Relaxed structures: F-43m YPtSb(110) on Fm-3m RbBr(100)

3 cells of YPtSb(110) on 4 of RbBr(100), with [001] along [001]; the film is strained by +4.4% and −1.5% in the plane and −1.0% along its normal. The learned potential PET-MAD placed the film on the substrate, for up to three pairs of terminations. DFT then relaxed up to 6 Å on each side of the interface, with the rest of the substrate held and the rest of the film rigid, and the same atoms of each slab alone.

The interface (24 Br, 30 Pt, 24 Rb, 30 Sb and 30 Y atoms), relaxed in r2SCAN+rVV10:
138
Lattice="4.8483 4.8483 0 -9.6966 9.6966 0 0 0 56" pbc="T T F"
Rb -2.424 2.425 7.562
Rb 2.424 2.425 7.562
Br -0.001 4.847 7.562
Br 4.847 4.847 7.562
Rb -7.272 7.273 7.562
Rb -2.424 7.273 7.562
Br -4.849 9.696 7.562
Br -0.001 9.696 7.562
Br 2.419 2.424 10.984
Rb -4.837 4.857 10.976
Rb 0.011 4.857 10.976
Br -2.429 7.272 10.984
Br 2.419 7.273 10.984
Rb -9.685 9.705 10.976
Rb -4.837 9.705 10.976
Br -2.429 12.121 10.984
Br 0 0 14.416
Rb -2.424 2.424 14.416
Rb 2.424 2.424 14.416
Br -4.848 4.848 14.416
Br 0 4.848 14.416
Rb -7.272 7.272 14.416
Rb -2.424 7.272 14.416
Br -4.848 9.697 14.416
Rb 0 0 17.844
Br -2.424 2.424 17.844
Br 2.424 2.424 17.844
Rb -4.848 4.848 17.844
Rb 0 4.848 17.844
Br -7.272 7.272 17.844
Br -2.424 7.272 17.844
Rb -4.848 9.697 17.844
Rb 2.326 2.381 21.185
Br 4.758 4.785 21.214
Rb -7.114 7.406 21.223
Br -4.698 9.832 21.195
Br 0.12 5 21.305
Rb -2.309 2.596 21.368
Rb -2.572 7.11 21.393
Br -0.171 9.547 21.377
Br 2.069 2.202 24.499
Rb -4.668 10.456 24.463
Rb -4.915 14.188 24.536
Br -6.677 7.912 24.635
Rb 0.721 5.396 24.753
Br -2.897 6.407 24.842
Rb -0.995 9.466 24.905
Br -1.443 2.874 25.512
Y -2.522 5.004 27.546
Y 0.651 1.923 27.598
Y -5.864 8.211 27.604
Sb 3.114 4.232 27.674
Sb -0.153 7.479 27.672
Sb -3.409 10.631 27.672
Pt -3.007 7.826 27.913
Pt -6.233 11.069 27.908
Pt 0.292 4.692 28.005
Pt -0.465 0.673 29.927
Pt -3.713 3.902 29.929
Sb -4.21 6.613 29.932
Sb -7.454 9.861 29.93
Sb -0.966 3.424 29.983
Y 1.538 5.911 30.006
Pt -6.959 7.115 29.975
Y -1.749 9.086 29.969
Y -4.973 12.334 29.966
Y 0.669 1.811 32.258
Sb 3.095 4.239 32.258
Pt 0.267 4.64 32.259
Y -2.564 5.043 32.258
Sb -0.137 7.471 32.258
Pt -2.965 7.873 32.259
Y -5.796 8.275 32.258
Sb -3.369 10.703 32.258
Pt -6.197 11.105 32.259
Pt -0.541 0.6 34.556
Sb -0.945 3.431 34.555
Pt -3.773 3.832 34.556
Y 1.477 5.851 34.555
Sb -4.177 6.663 34.555
Pt -7.005 7.064 34.556
Y -1.756 9.084 34.555
Sb -7.409 9.895 34.555
Y -4.988 12.316 34.555
Y 0.669 1.811 36.853
Sb 3.095 4.239 36.852
Pt 0.267 4.64 36.853
Y -2.564 5.043 36.853
Sb -0.137 7.471 36.852
Pt -2.965 7.873 36.853
Y -5.796 8.275 36.853
Sb -3.369 10.703 36.852
Pt -6.197 11.105 36.853
Sb -0.945 3.431 39.15
Y 1.477 5.851 39.15
Sb -4.177 6.663 39.15
Y -1.756 9.084 39.15
Sb -7.409 9.895 39.15
Y -4.988 12.316 39.15
Pt -0.541 0.6 39.15
Pt -3.773 3.832 39.15
Pt -7.005 7.064 39.15
Y 0.669 1.811 41.447
Sb 3.095 4.239 41.447
Pt 0.267 4.64 41.448
Y -2.564 5.043 41.447
Sb -0.137 7.471 41.447
Pt -2.965 7.873 41.448
Y -5.796 8.275 41.447
Sb -3.369 10.703 41.447
Pt -6.197 11.105 41.448
Pt -0.541 0.6 43.745
Sb -0.945 3.431 43.744
Pt -3.773 3.832 43.745
Y 1.477 5.851 43.744
Sb -4.177 6.663 43.744
Pt -7.005 7.064 43.745
Y -1.756 9.084 43.744
Sb -7.409 9.895 43.744
Y -4.988 12.316 43.744
Y 0.698 1.842 46.032
Sb 3.086 4.226 46.027
Y -2.534 5.074 46.032
Sb -0.146 7.459 46.027
Y -5.766 8.306 46.032
Sb -3.379 10.691 46.027
Pt 0.302 4.678 46.077
Pt -2.931 7.91 46.077
Pt -6.163 11.142 46.077
Pt -0.528 0.609 48.105
Pt -3.76 3.841 48.105
Pt -6.993 7.073 48.105
Y 1.486 5.857 48.325
Y -1.746 9.089 48.325
Y -4.978 12.322 48.325
Sb -0.959 3.413 48.428
Sb -4.191 6.646 48.428
Sb -7.423 9.878 48.428

The strained slab of F-43m YPtSb(110) alone (30 Pt, 30 Sb and 30 Y atoms), relaxed in r2SCAN+rVV10:
90
Lattice="4.8483 4.8483 0 -9.6966 9.6966 0 0 0 34.56" pbc="T T F"
Sb 3.075 4.215 6.841
Sb -0.157 7.447 6.841
Sb -3.389 10.679 6.841
Y 0.662 1.801 6.962
Y -2.571 5.033 6.962
Y -5.803 8.265 6.962
Pt 0.233 4.604 7.208
Pt -2.999 7.836 7.208
Pt -6.232 11.068 7.208
Pt -0.494 0.646 9.244
Sb -0.977 3.394 9.244
Pt -3.726 3.878 9.244
Y 1.495 5.867 9.228
Sb -4.21 6.626 9.244
Pt -6.958 7.11 9.244
Y -1.737 9.1 9.228
Sb -7.442 9.859 9.244
Y -4.969 12.332 9.228
Y 0.664 1.803 11.537
Sb 3.091 4.231 11.537
Pt 0.263 4.632 11.538
Y -2.568 5.035 11.537
Sb -0.141 7.463 11.537
Pt -2.97 7.864 11.538
Y -5.8 8.267 11.537
Sb -3.374 10.695 11.537
Pt -6.202 11.097 11.538
Pt -0.545 0.592 13.835
Sb -0.95 3.423 13.834
Pt -3.778 3.824 13.835
Y 1.472 5.843 13.834
Sb -4.182 6.655 13.834
Pt -7.01 7.056 13.835
Y -1.76 9.075 13.834
Sb -7.414 9.887 13.834
Y -4.992 12.308 13.834
Y 0.664 1.803 16.131
Sb 3.091 4.231 16.131
Pt 0.263 4.632 16.132
Y -2.568 5.035 16.131
Sb -0.141 7.463 16.131
Pt -2.97 7.864 16.132
Y -5.8 8.267 16.131
Sb -3.374 10.695 16.131
Pt -6.202 11.097 16.132
Pt -0.545 0.592 18.429
Sb -0.95 3.423 18.428
Pt -3.778 3.824 18.429
Y 1.472 5.843 18.429
Sb -4.182 6.655 18.428
Pt -7.01 7.056 18.429
Y -1.76 9.075 18.429
Sb -7.414 9.887 18.428
Y -4.992 12.308 18.429
Y 0.664 1.803 20.726
Sb 3.091 4.231 20.726
Pt 0.263 4.632 20.726
Y -2.568 5.035 20.726
Sb -0.141 7.463 20.726
Pt -2.97 7.864 20.726
Y -5.8 8.267 20.726
Sb -3.374 10.695 20.726
Pt -6.202 11.097 20.726
Pt -0.545 0.592 23.024
Sb -0.95 3.423 23.023
Pt -3.778 3.824 23.024
Y 1.472 5.843 23.023
Sb -4.182 6.655 23.023
Pt -7.01 7.056 23.024
Y -1.76 9.075 23.023
Sb -7.414 9.887 23.023
Y -4.992 12.308 23.023
Y 0.694 1.834 25.311
Sb 3.081 4.218 25.306
Y -2.538 5.066 25.311
Sb -0.151 7.451 25.306
Y -5.771 8.298 25.311
Sb -3.383 10.683 25.306
Pt 0.297 4.669 25.355
Pt -2.935 7.902 25.355
Pt -6.168 11.134 25.355
Pt -0.533 0.601 27.384
Pt -3.765 3.833 27.384
Pt -6.997 7.065 27.384
Y 1.482 5.849 27.604
Y -1.75 9.081 27.604
Y -4.983 12.313 27.604
Sb -0.964 3.405 27.706
Sb -4.196 6.638 27.706
Sb -7.428 9.87 27.706
